Relaxed surfaces of TiCoSbO6 (Cmm2)

Miller indices refer to the conventional cell with roughly a = 6.4 Å, b = 6.4 Å, c = 9.1 Å. A slab's termination, or an adsorbate's site, needn't be the most stable one. Unless it was free, the lattice is the bulk crystal's, which may come from another functional.

A (100) slab (6 Co, 36 O, 6 Sb and 6 Ti atoms), relaxed in r2SCAN+U:
54
Lattice="6.3552 0 0 0 9.0663 0 0 0 23.7048" pbc="T T F"
O 6.347 2.959 7.377
O 6.347 5.921 7.413
O 6.347 8.998 7.366
Ti 6.348 1.46 8.394
O 1.982 1.439 8.535
O 4.358 1.442 8.534
O 1.996 7.473 8.549
O 4.344 7.472 8.546
O 2.014 4.448 8.593
O 4.328 4.447 8.594
Sb 6.348 7.477 8.581
Co 3.169 2.961 8.734
Sb 6.348 4.42 8.669
Co 3.171 5.936 8.724
Ti 3.172 0.004 8.751
O 6.345 2.911 9.94
O 6.35 8.962 9.915
O 6.348 5.977 9.966
O 3.168 2.918 10.566
O 3.167 5.958 10.566
O 3.173 9.01 10.61
Ti 6.354 0.033 11.858
O 1.25 1.46 11.86
Ti 3.177 1.498 11.857
O 5.091 1.46 11.861
Co 6.348 2.954 11.86
Sb 3.171 4.426 11.858
O 1.212 4.458 11.86
O 5.131 4.459 11.859
Co 6.348 5.958 11.86
O 1.238 7.465 11.862
Sb 3.172 7.472 11.857
O 5.103 7.461 11.862
O 3.168 2.919 13.15
O 3.172 9.009 13.103
O 3.168 5.958 13.15
O 6.345 2.91 13.779
O 6.349 5.977 13.754
O 6.35 8.962 13.806
Ti 3.17 0.001 14.961
Co 3.169 2.957 14.981
Sb 6.349 4.419 15.048
Co 3.171 5.934 14.991
O 2.014 4.445 15.125
O 4.329 4.445 15.118
Sb 6.347 7.476 15.138
O 1.981 1.438 15.179
O 4.357 1.438 15.183
O 1.996 7.472 15.17
O 4.343 7.472 15.17
Ti 6.348 1.459 15.319
O 6.347 2.955 16.341
O 6.347 5.918 16.307
O 6.348 8.999 16.353

A (100) slab (6 Co, 36 O, 6 Sb and 6 Ti atoms, net moment 16 μB), relaxed in r2SCAN+U:
54
Lattice="6.3552 0 0 0 9.0663 0 0 0 23.7048" pbc="T T F"
O 6.324 2.946 7.335
O 6.349 8.994 7.296
O 0.035 5.942 7.372
Ti 6.343 1.435 8.335
O 4.34 1.435 8.417
O 1.935 1.329 8.477
O 1.978 4.366 8.465
O 4.365 4.517 8.47
Sb 0.002 7.496 8.54
O 2.005 7.482 8.463
O 4.381 7.545 8.454
Co 3.141 2.915 8.639
Sb 6.354 4.422 8.616
Co 3.197 5.946 8.611
Ti 3.178 9.044 8.748
O 6.323 2.932 9.91
O 0.015 5.982 9.932
O 6.338 8.969 9.883
O 3.174 2.936 10.585
O 3.166 5.963 10.574
O 3.177 9.002 10.597
Ti 6.35 0.033 11.862
O 1.248 1.459 11.855
Ti 3.17 1.537 11.859
O 5.095 1.457 11.862
Co 6.349 2.971 11.858
Sb 3.171 4.444 11.859
O 1.204 4.469 11.855
O 5.137 4.467 11.858
Co 6.347 5.963 11.858
O 1.23 7.477 11.854
Sb 3.169 7.463 11.861
O 5.108 7.476 11.861
O 3.163 2.937 13.132
O 3.174 5.96 13.144
O 3.164 9.004 13.121
O 0.018 2.932 13.804
O 6.329 5.981 13.784
O 0.01 8.967 13.833
Ti 3.156 9.045 14.97
Co 3.209 2.915 15.079
Sb 6.346 4.42 15.101
Co 3.14 5.947 15.108
O 4.41 1.322 15.237
O 4.364 4.36 15.246
Sb 6.334 7.494 15.18
O 2.003 1.443 15.298
O 1.978 4.518 15.255
O 1.956 7.546 15.257
O 4.332 7.478 15.259
Ti 6.351 1.434 15.384
O 6.305 5.938 16.346
O 0.014 2.944 16.382
O 6.352 8.993 16.421

A (100) slab with H2O added as an adsorbate (6 Co, 2 H, 37 O, 6 Sb and 6 Ti atoms, net moment 8 μB), relaxed in r2SCAN+U with the first 18 atoms held:
57
Lattice="6.3552 0 0 0 9.0663 0 0 0 23.7048" pbc="T T F"
O 6.34 2.954 6.08
O 6.345 5.933 6.12
O 6.352 8.995 6.065
Ti 6.348 1.453 7.097
O 2.007 4.44 7.145
O 1.984 1.423 7.187
O 4.36 1.426 7.201
O 4.333 4.441 7.152
O 1.996 7.486 7.192
O 4.346 7.49 7.183
Co 3.169 2.941 7.31
Co 3.17 5.954 7.259
Sb 6.348 7.483 7.295
Sb 6.349 4.421 7.369
Ti 3.172 9.056 7.506
O 6.353 8.968 8.611
O 6.346 2.929 8.652
O 6.349 5.974 8.676
O 3.194 2.951 9.322
O 3.201 5.956 9.317
O 3.191 8.992 9.33
Ti 0.017 0.032 10.593
O 1.256 1.45 10.567
O 5.118 1.442 10.611
Ti 3.19 1.587 10.594
Co 0.015 2.964 10.596
O 1.213 4.461 10.58
Sb 3.19 4.457 10.614
O 5.166 4.461 10.633
Co 0.015 5.956 10.6
Sb 3.186 7.438 10.604
O 1.239 7.48 10.579
O 5.133 7.484 10.631
O 3.16 2.933 11.868
O 3.156 5.963 11.908
O 3.16 9.006 11.861
O 0.056 2.911 12.547
O 0.064 5.974 12.531
O 0.075 8.987 12.588
Ti 3.196 9.036 13.683
Sb 0.038 4.413 13.814
Co 3.207 2.91 13.91
O 4.381 4.42 13.936
Sb 0.036 7.493 13.889
O 4.402 7.514 13.918
O 4.395 1.416 13.973
Co 3.221 5.941 13.992
O 2.029 7.483 14.025
O 2.026 1.424 14.07
Ti 0.028 1.453 14.1
O 2.038 4.426 14.106
O 6.348 2.957 15.125
O 6.313 5.933 15.09
O 0.016 8.997 15.137
H 4.594 5.924 16.091
O 3.627 6.067 16.106
H 3.237 5.363 16.635

A (100) slab with H2O added as an adsorbate (6 Co, 2 H, 37 O, 6 Sb and 6 Ti atoms, net moment 6 μB), relaxed in r2SCAN+U with the first 18 atoms held:
57
Lattice="6.3552 0 0 0 9.0663 0 0 0 23.7048" pbc="T T F"
O 6.34 2.954 6.08
O 6.345 5.933 6.12
O 6.352 8.995 6.065
Ti 6.348 1.453 7.097
O 2.007 4.44 7.145
O 1.984 1.423 7.187
O 4.36 1.426 7.201
O 4.333 4.441 7.152
O 1.996 7.486 7.192
O 4.346 7.49 7.183
Co 3.169 2.941 7.31
Co 3.17 5.954 7.259
Sb 6.348 7.483 7.295
Sb 6.349 4.421 7.369
Ti 3.172 9.056 7.506
O 6.353 8.968 8.611
O 6.346 2.929 8.652
O 6.349 5.974 8.676
O 3.201 2.964 9.321
O 3.204 5.965 9.335
O 3.196 8.987 9.331
Ti 0.026 0.035 10.61
O 1.265 1.446 10.551
O 5.116 1.437 10.61
Ti 3.196 1.572 10.56
Co 0.019 2.961 10.607
O 1.224 4.467 10.587
Sb 3.194 4.453 10.627
O 5.162 4.467 10.647
Co 0.02 5.961 10.614
O 1.25 7.483 10.585
Sb 3.191 7.456 10.631
O 5.131 7.485 10.647
O 3.154 2.918 11.862
O 3.15 5.964 11.95
O 3.154 9.029 11.853
O 0.079 2.905 12.568
O 0.089 5.978 12.553
O 0.093 9.003 12.579
Ti 3.199 9.058 13.686
Co 3.214 2.937 13.842
Sb 0.05 4.414 13.832
O 4.396 4.423 13.839
O 4.411 7.528 13.846
Co 3.243 5.959 13.893
Sb 0.048 7.506 13.891
O 4.403 1.425 13.97
O 2.037 7.498 14.007
O 2.035 1.441 14.078
Ti 0.036 1.468 14.118
O 2.055 4.449 14.068
O 6.351 2.968 15.148
O 6.271 5.946 15.104
O 0.01 9.002 15.139
H 4.582 5.938 15.82
O 3.592 6.017 15.831
H 3.248 5.21 16.237

A (100) slab with H2O added as an adsorbate (6 Co, 2 H, 37 O, 6 Sb and 6 Ti atoms, net moment 8 μB), relaxed in r2SCAN+U with the first 18 atoms held:
57
Lattice="6.3552 0 0 0 9.0663 0 0 0 23.7048" pbc="T T F"
O 6.34 2.954 6.08
O 6.345 5.933 6.12
O 6.352 8.995 6.065
Ti 6.348 1.453 7.097
O 2.007 4.44 7.145
O 1.984 1.423 7.187
O 4.36 1.426 7.201
O 4.333 4.441 7.152
O 1.996 7.486 7.192
O 4.346 7.49 7.183
Co 3.169 2.941 7.31
Co 3.17 5.954 7.259
Sb 6.348 7.483 7.295
Sb 6.349 4.421 7.369
Ti 3.172 9.056 7.506
O 6.353 8.968 8.611
O 6.346 2.929 8.652
O 6.349 5.974 8.676
O 3.191 2.884 9.327
O 3.2 5.998 9.311
O 3.191 8.994 9.33
Ti 0.026 0.02 10.55
Sb 3.186 4.438 10.519
O 1.208 4.455 10.527
O 1.246 1.447 10.603
O 5.131 1.44 10.636
Co 0.011 2.968 10.558
O 5.165 4.458 10.583
Co 0.015 5.946 10.58
O 1.234 7.478 10.601
O 5.148 7.478 10.644
Ti 3.198 1.526 10.73
Sb 3.193 7.467 10.651
O 3.165 2.982 11.863
O 3.153 5.914 11.863
O 3.173 8.995 11.906
O 0.044 2.977 12.528
O 0.071 5.933 12.513
O 0.063 8.993 12.629
Co 3.193 5.936 13.845
O 4.396 7.41 13.802
Sb 0.019 7.453 13.829
O 4.413 1.497 13.855
Ti 0.031 1.57 13.861
Co 3.193 2.946 13.892
Sb 0.02 4.454 13.873
O 1.979 1.461 13.955
O 4.366 4.455 14.026
O 1.999 7.468 14.008
Ti 3.226 9.063 13.996
O 2.03 4.454 14.097
O 6.349 2.927 15.081
O 6.347 5.97 15.101
O 6.274 8.972 15.179
H 5.435 8.952 15.696
O 3.569 9.016 15.834
H 3.154 8.352 16.393

A (100) slab with H2O added as an adsorbate (6 Co, 2 H, 37 O, 6 Sb and 6 Ti atoms, net moment 8 μB), relaxed in r2SCAN+U with the first 18 atoms held:
57
Lattice="6.3552 0 0 0 9.0663 0 0 0 23.7048" pbc="T T F"
O 6.34 2.954 6.08
O 6.345 5.933 6.12
O 6.352 8.995 6.065
Ti 6.348 1.453 7.097
O 2.007 4.44 7.145
O 1.984 1.423 7.187
O 4.36 1.426 7.201
O 4.333 4.441 7.152
O 1.996 7.486 7.192
O 4.346 7.49 7.183
Co 3.169 2.941 7.31
Co 3.17 5.954 7.259
Sb 6.348 7.483 7.295
Sb 6.349 4.421 7.369
Ti 3.172 9.056 7.506
O 6.353 8.968 8.611
O 6.346 2.929 8.652
O 6.349 5.974 8.676
O 3.184 2.932 9.335
O 3.19 5.952 9.292
O 3.186 9.003 9.332
Ti 0.011 0.022 10.601
O 1.255 1.436 10.604
O 5.109 1.434 10.628
Ti 3.186 1.581 10.631
Co 0.006 2.961 10.612
Sb 3.181 4.446 10.606
O 1.212 4.46 10.591
O 5.151 4.459 10.624
Co 0.004 5.956 10.609
Sb 3.18 7.447 10.582
O 1.237 7.481 10.579
O 5.123 7.481 10.615
O 3.163 2.945 11.9
O 3.162 5.97 11.877
O 3.163 8.987 11.862
O 0.034 2.922 12.583
O 0.033 5.971 12.557
O 0.045 8.953 12.602
Ti 3.192 9.052 13.693
O 4.402 1.369 13.945
Sb 0.014 4.421 13.859
O 4.352 4.476 13.946
Co 3.183 5.948 13.896
Sb 0.012 7.47 13.932
O 2.002 1.411 14.049
Co 3.195 2.931 13.971
O 2.013 7.462 14.035
O 4.364 7.48 13.996
Ti 0.026 1.432 14.09
O 2.021 4.455 14.098
O 6.334 5.923 15.125
O 0.013 8.995 15.15
O 6.279 2.942 15.156
O 3.644 2.836 16.11
H 4.624 2.891 16.056
H 3.359 3.63 16.574

A (100) slab with H2O added as an adsorbate (6 Co, 2 H, 37 O, 6 Sb and 6 Ti atoms, net moment 10 μB), relaxed in r2SCAN+U with the first 18 atoms held:
57
Lattice="6.3552 0 0 0 9.0663 0 0 0 23.7048" pbc="T T F"
O 6.34 2.954 6.08
O 6.345 5.933 6.12
O 6.352 8.995 6.065
Ti 6.348 1.453 7.097
O 2.007 4.44 7.145
O 1.984 1.423 7.187
O 4.36 1.426 7.201
O 4.333 4.441 7.152
O 1.996 7.486 7.192
O 4.346 7.49 7.183
Co 3.169 2.941 7.31
Co 3.17 5.954 7.259
Sb 6.348 7.483 7.295
Sb 6.349 4.421 7.369
Ti 3.172 9.056 7.506
O 6.353 8.968 8.611
O 6.346 2.929 8.652
O 6.349 5.974 8.676
O 3.189 2.931 9.35
O 3.197 5.948 9.301
O 3.188 9.007 9.331
Ti 0.017 0.016 10.617
O 1.259 1.44 10.603
O 5.109 1.428 10.64
Ti 3.19 1.567 10.627
Co 0.012 2.96 10.62
Sb 3.186 4.45 10.615
O 1.217 4.461 10.598
O 5.153 4.459 10.638
Co 0.009 5.959 10.611
Sb 3.181 7.444 10.581
O 1.239 7.477 10.563
O 5.124 7.486 10.618
O 3.166 2.942 11.92
O 3.158 5.973 11.879
O 3.145 8.979 11.854
O 0.049 2.924 12.591
O 0.045 5.987 12.551
O 0.082 8.945 12.601
Ti 3.182 9.033 13.688
O 4.441 1.292 13.897
Co 3.229 2.922 13.918
Sb 0.024 4.435 13.858
O 4.366 4.495 13.881
Co 3.177 5.965 13.9
Sb 0.007 7.47 13.941
O 4.358 7.478 13.982
Ti 0.031 1.413 14.108
O 2.003 1.398 14.061
O 2.006 4.501 14.097
O 2.008 7.459 14.06
O 6.301 5.933 15.133
O 6.252 2.944 15.156
O 0.012 8.982 15.169
O 3.638 2.83 15.983
H 4.62 2.938 15.964
H 3.279 3.582 16.468

A (100) slab with H2O added as an adsorbate (6 Co, 2 H, 37 O, 6 Sb and 6 Ti atoms, net moment 8 μB), relaxed in r2SCAN+U with the first 18 atoms held:
57
Lattice="6.3552 0 0 0 9.0663 0 0 0 23.7048" pbc="T T F"
O 6.34 2.954 6.08
O 6.345 5.933 6.12
O 6.352 8.995 6.065
Ti 6.348 1.453 7.097
O 2.007 4.44 7.145
O 1.984 1.423 7.187
O 4.36 1.426 7.201
O 4.333 4.441 7.152
O 1.996 7.486 7.192
O 4.346 7.49 7.183
Co 3.169 2.941 7.31
Co 3.17 5.954 7.259
Sb 6.348 7.483 7.295
Sb 6.349 4.421 7.369
Ti 3.172 9.056 7.506
O 6.353 8.968 8.611
O 6.346 2.929 8.652
O 6.349 5.974 8.676
O 3.184 2.935 9.324
O 3.19 5.95 9.31
O 3.184 9 9.329
Ti 0.01 0.028 10.595
O 1.249 1.447 10.589
O 5.114 1.443 10.618
Ti 3.185 1.589 10.628
Co 0.009 2.965 10.6
Sb 3.183 4.447 10.602
O 1.206 4.462 10.587
O 5.16 4.459 10.619
Co 0.006 5.956 10.598
Sb 3.179 7.441 10.582
O 1.233 7.478 10.58
O 5.126 7.482 10.615
O 3.156 2.946 11.882
O 3.165 5.966 11.885
O 3.16 8.988 11.86
O 0.035 5.972 12.525
O 0.043 2.918 12.555
O 0.05 8.964 12.593
Ti 3.194 9.049 13.687
Sb 0.021 4.419 13.823
O 4.407 1.377 13.921
Co 3.188 5.945 13.892
Sb 0.016 7.474 13.907
Co 3.211 2.919 13.992
O 4.359 4.467 13.954
O 2.016 7.462 14.022
O 4.369 7.48 13.989
Ti 0.032 1.433 14.08
O 2.014 1.414 14.054
O 2.023 4.451 14.11
O 6.288 2.946 15.131
O 6.343 5.922 15.09
O 0.016 8.994 15.135
O 3.608 2.796 16.141
H 4.571 2.954 16.13
H 3.222 3.516 16.649

A (100) slab with H2O added as an adsorbate (6 Co, 2 H, 37 O, 6 Sb and 6 Ti atoms, net moment 6 μB), relaxed in r2SCAN+U with the first 18 atoms held:
57
Lattice="6.3552 0 0 0 9.0663 0 0 0 23.7048" pbc="T T F"
O 6.34 2.954 6.08
O 6.345 5.933 6.12
O 6.352 8.995 6.065
Ti 6.348 1.453 7.097
O 2.007 4.44 7.145
O 1.984 1.423 7.187
O 4.36 1.426 7.201
O 4.333 4.441 7.152
O 1.996 7.486 7.192
O 4.346 7.49 7.183
Co 3.169 2.941 7.31
Co 3.17 5.954 7.259
Sb 6.348 7.483 7.295
Sb 6.349 4.421 7.369
Ti 3.172 9.056 7.506
O 6.353 8.968 8.611
O 6.346 2.929 8.652
O 6.349 5.974 8.676
O 3.191 2.962 9.324
O 3.195 5.964 9.336
O 3.189 8.986 9.332
Ti 0.013 0.034 10.613
O 1.258 1.445 10.562
O 5.109 1.439 10.605
Ti 3.185 1.57 10.564
Co 0.011 2.961 10.608
O 1.217 4.466 10.597
Sb 3.187 4.452 10.627
O 5.155 4.466 10.642
Co 0.012 5.96 10.614
O 1.243 7.482 10.592
Sb 3.183 7.453 10.631
O 5.124 7.483 10.638
O 3.154 2.92 11.865
O 3.157 9.026 11.854
O 3.152 5.963 11.953
O 0.056 2.907 12.571
O 0.066 5.978 12.552
O 0.064 8.998 12.58
Ti 3.192 9.058 13.689
Co 3.2 2.938 13.845
Sb 0.034 4.416 13.835
O 4.381 4.424 13.869
Co 3.225 5.96 13.897
Sb 0.034 7.504 13.895
O 4.396 7.524 13.869
O 4.388 1.427 13.987
O 2.022 7.5 13.996
O 2.018 1.438 14.064
Ti 0.024 1.471 14.119
O 2.04 4.448 14.06
O 6.27 5.946 15.107
O 0.002 9.002 15.14
O 6.348 2.969 15.152
O 3.536 6.019 15.844
H 4.519 5.924 15.869
H 3.156 5.228 16.247

A (100) slab with NH3 added as an adsorbate (6 Co, 3 H, 1 N, 36 O, 6 Sb and 6 Ti atoms, net moment 8 μB), relaxed in r2SCAN+U with the first 18 atoms held:
58
Lattice="6.3552 0 0 0 9.0663 0 0 0 23.7048" pbc="T T F"
O 6.34 2.954 6.08
O 6.345 5.933 6.12
O 6.352 8.995 6.065
Ti 6.348 1.453 7.097
O 2.007 4.44 7.145
O 1.984 1.423 7.187
O 4.36 1.426 7.201
O 4.333 4.441 7.152
O 1.996 7.486 7.192
O 4.346 7.49 7.183
Co 3.169 2.941 7.31
Co 3.17 5.954 7.259
Sb 6.348 7.483 7.295
Sb 6.349 4.421 7.369
Ti 3.172 9.056 7.506
O 6.353 8.968 8.611
O 6.346 2.929 8.652
O 6.349 5.974 8.676
O 3.183 5.929 9.305
O 3.18 9.01 9.325
O 3.177 2.931 9.366
Ti 0.008 0.018 10.61
O 1.25 1.444 10.603
O 5.105 1.439 10.621
Ti 3.183 1.562 10.63
Co 0.004 2.961 10.612
Sb 3.179 4.448 10.633
O 1.206 4.456 10.607
O 5.151 4.455 10.625
Co 0.001 5.96 10.602
Sb 3.177 7.433 10.556
O 1.231 7.475 10.564
O 5.123 7.478 10.586
O 3.164 8.97 11.826
O 3.165 2.929 11.949
O 3.167 5.984 11.874
O 0.017 5.998 12.523
O 0.018 2.918 12.551
O 0.033 8.942 12.584
Ti 3.183 9.016 13.654
Sb 0.012 4.436 13.816
O 4.42 1.305 13.938
Co 3.21 2.915 13.876
O 4.368 4.508 13.907
Co 3.181 5.964 13.879
Sb 0.005 7.473 13.929
O 1.981 1.343 14.005
O 1.999 4.507 13.987
O 2.004 7.467 14.023
O 4.362 7.477 13.997
Ti 0.02 1.413 14.075
O 6.314 2.945 15.116
O 6.338 5.93 15.109
O 0.01 8.985 15.161
N 3.336 2.935 15.795
H 4.336 2.978 16.008
H 2.847 3.755 16.138
H 2.909 2.1 16.182

A (100) slab with NH3 added as an adsorbate (6 Co, 3 H, 1 N, 36 O, 6 Sb and 6 Ti atoms, net moment 8 μB), relaxed in r2SCAN+U with the first 18 atoms held:
58
Lattice="6.3552 0 0 0 9.0663 0 0 0 23.7048" pbc="T T F"
O 6.34 2.954 6.08
O 6.345 5.933 6.12
O 6.352 8.995 6.065
Ti 6.348 1.453 7.097
O 2.007 4.44 7.145
O 1.984 1.423 7.187
O 4.36 1.426 7.201
O 4.333 4.441 7.152
O 1.996 7.486 7.192
O 4.346 7.49 7.183
Co 3.169 2.941 7.31
Co 3.17 5.954 7.259
Sb 6.348 7.483 7.295
Sb 6.349 4.421 7.369
Ti 3.172 9.056 7.506
O 6.353 8.968 8.611
O 6.346 2.929 8.652
O 6.349 5.974 8.676
O 3.181 2.91 9.321
O 3.188 5.979 9.309
O 3.183 8.997 9.333
Ti 0.011 0.027 10.582
O 1.248 1.446 10.598
O 5.115 1.442 10.618
Co 0.006 2.965 10.588
Sb 3.182 4.446 10.551
O 1.205 4.459 10.567
O 5.158 4.458 10.597
Co 0.005 5.951 10.59
O 1.233 7.479 10.599
Sb 3.183 7.457 10.621
O 5.131 7.479 10.622
Ti 3.186 1.559 10.66
O 3.166 2.965 11.862
O 3.169 5.935 11.872
O 3.173 8.992 11.899
O 0.026 2.931 12.546
O 0.029 5.952 12.517
O 0.03 8.979 12.593
Sb 0.012 4.419 13.83
Ti 3.198 9.063 13.817
O 4.386 1.469 13.931
Co 3.186 2.947 13.888
Co 3.186 5.933 13.86
O 4.375 7.439 13.923
Sb 0.014 7.47 13.869
O 1.995 1.45 14.004
O 4.352 4.449 14.035
O 2.005 7.45 13.98
Ti 0.012 1.455 14.056
O 2.024 4.448 14.08
O 6.347 2.938 15.115
O 6.354 5.933 15.084
O 6.326 8.987 15.131
N 3.394 8.968 16.04
H 4.397 8.928 16.222
H 2.953 8.14 16.426
H 3.001 0.708 16.514

A (100) slab with NH3 added as an adsorbate (6 Co, 3 H, 1 N, 36 O, 6 Sb and 6 Ti atoms, net moment 6 μB), relaxed in r2SCAN+U with the first 18 atoms held:
58
Lattice="6.3552 0 0 0 9.0663 0 0 0 23.7048" pbc="T T F"
O 6.34 2.954 6.08
O 6.345 5.933 6.12
O 6.352 8.995 6.065
Ti 6.348 1.453 7.097
O 2.007 4.44 7.145
O 1.984 1.423 7.187
O 4.36 1.426 7.201
O 4.333 4.441 7.152
O 1.996 7.486 7.192
O 4.346 7.49 7.183
Co 3.169 2.941 7.31
Co 3.17 5.954 7.259
Sb 6.348 7.483 7.295
Sb 6.349 4.421 7.369
Ti 3.172 9.056 7.506
O 6.353 8.968 8.611
O 6.346 2.929 8.652
O 6.349 5.974 8.676
O 3.178 2.968 9.314
O 3.183 5.956 9.348
O 3.179 8.985 9.326
Ti 0.004 0.039 10.595
O 5.108 1.447 10.58
O 1.246 1.452 10.562
Ti 3.179 1.586 10.558
Co 0.003 2.964 10.595
O 1.204 4.465 10.602
Sb 3.179 4.453 10.634
O 5.154 4.465 10.622
Co 0.002 5.959 10.6
Sb 3.177 7.443 10.621
O 1.232 7.481 10.598
O 5.121 7.483 10.62
O 3.165 9.022 11.842
O 3.164 2.915 11.852
O 3.162 5.967 11.956
O 0.021 2.902 12.539
O 0.023 5.984 12.516
O 0.03 9.001 12.575
Ti 3.188 9.055 13.665
Sb 0.011 4.419 13.797
Co 3.187 2.929 13.877
O 4.367 4.426 13.917
Co 3.193 5.954 13.901
Sb 0.015 7.501 13.873
O 4.372 7.52 13.923
O 2.008 1.433 14.044
O 4.376 1.43 13.992
O 2.011 4.433 13.988
O 2.006 7.509 13.974
Ti 0.013 1.466 14.094
O 6.352 2.967 15.119
O 6.328 5.941 15.075
O 0.003 8.999 15.131
N 3.308 5.94 15.81
H 4.306 5.884 16.028
H 2.813 5.124 16.157
H 2.895 6.773 16.215

A (100) slab with NH3 added as an adsorbate (6 Co, 3 H, 1 N, 36 O, 6 Sb and 6 Ti atoms, net moment 10 μB), relaxed in r2SCAN+U with the first 18 atoms held:
58
Lattice="6.3552 0 0 0 9.0663 0 0 0 23.7048" pbc="T T F"
O 6.34 2.954 6.08
O 6.345 5.933 6.12
O 6.352 8.995 6.065
Ti 6.348 1.453 7.097
O 2.007 4.44 7.145
O 1.984 1.423 7.187
O 4.36 1.426 7.201
O 4.333 4.441 7.152
O 1.996 7.486 7.192
O 4.346 7.49 7.183
Co 3.169 2.941 7.31
Co 3.17 5.954 7.259
Sb 6.348 7.483 7.295
Sb 6.349 4.421 7.369
Ti 3.172 9.056 7.506
O 6.353 8.968 8.611
O 6.346 2.929 8.652
O 6.349 5.974 8.676
O 3.181 5.936 9.305
O 3.178 9.006 9.326
O 3.175 2.93 9.35
Ti 0.005 0.017 10.618
O 1.249 1.447 10.607
O 5.103 1.442 10.62
Ti 3.18 1.558 10.614
Co 0.001 2.962 10.613
Sb 3.178 4.447 10.617
O 1.205 4.456 10.607
O 5.15 4.455 10.621
Co 0 5.959 10.605
Sb 3.176 7.433 10.567
O 1.23 7.475 10.568
O 5.122 7.478 10.589
O 3.163 8.975 11.829
O 3.165 2.931 11.929
O 3.168 5.974 11.875
O 0.016 5.995 12.526
O 0.01 2.923 12.558
O 0.027 8.939 12.588
Ti 3.173 9.028 13.661
Sb 0 4.44 13.827
Co 3.173 2.939 13.895
O 4.364 4.519 13.922
Co 3.177 5.969 13.886
Sb 6.353 7.471 13.938
O 1.961 1.337 14.009
O 4.405 1.308 13.956
O 1.991 4.505 13.99
O 2 7.462 14.028
O 4.354 7.475 13.999
Ti 0.006 1.415 14.088
O 6.311 2.945 15.122
O 6.339 5.931 15.12
O 0.001 8.982 15.169
N 3.403 2.921 15.993
H 4.414 2.958 16.134
H 3.022 2.083 16.415
H 2.959 3.728 16.416

A (100) slab with NH3 added as an adsorbate (6 Co, 3 H, 1 N, 36 O, 6 Sb and 6 Ti atoms, net moment 6 μB), relaxed in r2SCAN+U with the first 18 atoms held:
58
Lattice="6.3552 0 0 0 9.0663 0 0 0 23.7048" pbc="T T F"
O 6.34 2.954 6.08
O 6.345 5.933 6.12
O 6.352 8.995 6.065
Ti 6.348 1.453 7.097
O 2.007 4.44 7.145
O 1.984 1.423 7.187
O 4.36 1.426 7.201
O 4.333 4.441 7.152
O 1.996 7.486 7.192
O 4.346 7.49 7.183
Co 3.169 2.941 7.31
Co 3.17 5.954 7.259
Sb 6.348 7.483 7.295
Sb 6.349 4.421 7.369
Ti 3.172 9.056 7.506
O 6.353 8.968 8.611
O 6.346 2.929 8.652
O 6.349 5.974 8.676
O 3.183 5.933 9.308
O 3.18 9.01 9.326
O 3.177 2.932 9.359
Ti 0.006 0.021 10.603
O 1.25 1.444 10.598
O 5.105 1.439 10.617
Ti 3.181 1.575 10.636
Co 0.004 2.961 10.603
Sb 3.18 4.447 10.63
O 1.206 4.457 10.6
O 5.153 4.455 10.618
Co 0.002 5.957 10.599
Sb 3.178 7.437 10.56
O 1.232 7.476 10.568
O 5.123 7.479 10.591
O 3.164 8.977 11.832
O 3.16 2.937 11.944
O 3.17 5.982 11.875
O 0.02 2.913 12.54
O 0.022 5.984 12.52
O 0.032 8.95 12.583
Ti 3.181 9.053 13.658
Sb 0.013 4.42 13.808
O 4.391 1.387 13.919
Co 3.196 2.935 13.893
O 4.361 4.47 13.907
Co 3.188 5.943 13.872
Sb 0.008 7.471 13.917
O 1.994 1.401 13.987
O 2.018 4.459 13.991
O 2.012 7.464 14.018
O 4.364 7.479 13.996
Ti 0.014 1.432 14.061
O 6.321 2.943 15.117
O 6.349 5.916 15.091
O 0.01 8.999 15.137
N 3.315 2.942 15.806
H 4.308 2.981 16.037
H 2.884 2.111 16.197
H 2.83 3.758 16.165

A (100) slab with NH3 added as an adsorbate (6 Co, 3 H, 1 N, 36 O, 6 Sb and 6 Ti atoms, net moment 8 μB), relaxed in r2SCAN+U with the first 18 atoms held:
58
Lattice="6.3552 0 0 0 9.0663 0 0 0 23.7048" pbc="T T F"
O 6.34 2.954 6.08
O 6.345 5.933 6.12
O 6.352 8.995 6.065
Ti 6.348 1.453 7.097
O 2.007 4.44 7.145
O 1.984 1.423 7.187
O 4.36 1.426 7.201
O 4.333 4.441 7.152
O 1.996 7.486 7.192
O 4.346 7.49 7.183
Co 3.169 2.941 7.31
Co 3.17 5.954 7.259
Sb 6.348 7.483 7.295
Sb 6.349 4.421 7.369
Ti 3.172 9.056 7.506
O 6.353 8.968 8.611
O 6.346 2.929 8.652
O 6.349 5.974 8.676
O 3.181 5.93 9.31
O 3.177 9.009 9.326
O 3.176 2.93 9.36
Ti 0.009 0.016 10.617
O 1.249 1.449 10.602
O 5.103 1.44 10.621
Ti 3.18 1.554 10.618
Co 0 2.961 10.609
Sb 3.176 4.444 10.629
O 1.202 4.455 10.609
O 5.148 4.453 10.619
Co 6.351 5.958 10.601
Sb 3.174 7.433 10.564
O 1.227 7.472 10.561
O 5.121 7.481 10.587
O 3.159 8.974 11.825
O 3.162 2.93 11.945
O 3.165 5.978 11.873
O 6.344 5.994 12.522
O 0.005 2.916 12.552
O 0.067 8.941 12.58
Ti 3.182 9.03 13.66
Sb 6.34 4.435 13.819
O 4.451 1.231 13.948
Co 3.181 2.94 13.867
O 4.32 4.481 13.893
Co 3.146 5.967 13.886
Sb 6.344 7.473 13.929
O 2.009 1.41 14.007
O 1.956 4.541 14.004
O 1.99 7.458 14.034
O 4.346 7.479 13.99
Ti 0.022 1.422 14.068
O 6.287 2.946 15.118
O 6.266 5.928 15.107
O 0.064 8.988 15.153
N 3.399 2.926 15.849
H 4.414 2.941 15.991
H 2.968 3.755 16.242
H 2.983 2.1 16.263
